Relaxed point defects in Ta5Au (Cmmm)

Each is one defect in a periodic cell, named by the atoms that it adds and removes. Nearby atoms may have rearranged, and its site needn't be the most stable one. Unless it was free, the lattice is the bulk crystal's, which may come from another functional.

W in place of one Ta atom (Au8Ta39W), relaxed in r2SCAN:
48
Lattice="-5.1613 -6.7222 -4.6106 -5.1613 6.7222 -4.6106 13.7634 0 0" pbc="T T T"
Ta -0.012 -0.005 -9.212
Ta -6.846 -2.25 -6.891
Ta -3.47 -2.258 -6.889
Ta -0.014 -2.237 -6.916
Ta 3.448 -2.229 -6.917
Au -5.146 0.017 -6.934
Au -1.762 -0.002 -6.904
Au 1.71 -0.001 -6.916
Au 5.197 -0.003 -6.916
Ta -0.005 2.237 -6.916
Ta 3.446 2.213 -6.91
Ta -6.88 2.253 -6.917
Ta -3.442 2.263 -6.912
Ta -3.456 -4.475 -4.612
Ta 0.001 -4.485 -4.613
Ta 3.44 -4.485 -4.608
Ta 6.897 -4.475 -4.609
W -5.161 -2.224 -4.611
Ta -1.727 -2.229 -4.607
Ta 1.72 -2.222 -4.611
Ta 5.168 -2.229 -4.615
Ta -3.485 -0.031 -4.604
Ta -0.01 0.001 -4.611
Ta 3.451 0.001 -4.61
Ta 6.926 -0.031 -4.617
Ta -5.161 2.243 -4.611
Ta -1.729 2.232 -4.606
Ta 1.72 2.227 -4.611
Ta 5.169 2.232 -4.615
Ta -3.431 4.496 -4.611
Ta 0.006 4.486 -4.613
Ta 3.435 4.486 -4.609
Ta 6.871 4.496 -4.611
Ta 1.72 6.713 -4.611
Ta 6.911 -2.258 -2.332
Ta 10.287 -2.25 -2.33
Ta -0.007 -2.229 -2.305
Ta 3.455 -2.237 -2.306
Au -1.757 -0.003 -2.306
Au 1.73 -0.001 -2.305
Au 5.202 -0.002 -2.317
Au 8.587 0.017 -2.288
Ta -0.005 2.213 -2.311
Ta 3.446 2.237 -2.305
Ta 6.883 2.263 -2.309
Ta 10.321 2.253 -2.304
Ta 0 0.001 0
Ta 3.453 -0.005 -0.009

W in place of one Au atom (Au7Ta40W), relaxed in r2SCAN:
48
Lattice="-5.1613 -6.7222 -4.6106 -5.1613 6.7222 -4.6106 13.7634 0 0" pbc="T T T"
Ta -6.993 0 -9.18
Ta -3.473 0 -9.205
Ta -6.968 -2.263 -6.915
Ta 3.527 -2.263 -6.917
Ta -3.488 -2.184 -6.911
Ta 0.047 -2.184 -6.921
Au -5.323 0 -6.898
Au -1.72 0 -6.916
Au 1.882 0 -6.934
W 5.161 0 -6.916
Ta -3.488 2.184 -6.911
Ta 0.047 2.184 -6.921
Ta -6.968 2.263 -6.915
Ta 3.527 2.263 -6.917
Ta 3.552 0 -4.651
Ta -0.023 -4.472 -4.609
Ta 3.424 -4.536 -4.598
Ta 6.916 -4.516 -4.617
Ta -3.437 -4.412 -4.636
Ta 1.744 -2.251 -4.612
Ta 5.157 -2.31 -4.585
Ta -1.703 -2.186 -4.624
Ta 8.568 -2.206 -4.605
Ta -3.448 0 -4.609
Ta 0.032 0 -4.627
Ta 6.758 0 -4.599
Ta -1.703 2.186 -4.624
Ta 8.568 2.206 -4.605
Ta 1.744 2.251 -4.612
Ta 5.157 2.31 -4.585
Ta -3.437 4.412 -4.636
Ta -0.023 4.472 -4.609
Ta 3.424 4.536 -4.598
Ta 6.916 4.516 -4.617
Au 1.833 0 -2.368
Ta 0.026 -2.258 -2.32
Ta 3.441 -2.317 -2.305
Ta 6.856 -2.258 -2.291
Ta 10.323 -2.161 -2.305
Au -1.632 0 -2.291
Au 8.514 0 -2.32
Ta 10.323 2.161 -2.305
Ta 0.026 2.258 -2.32
Ta 3.441 2.317 -2.305
Ta 6.856 2.258 -2.291
Au 5.048 0 -2.243
Ta 0.124 0 -0.011
Ta 10.33 0 -0.001
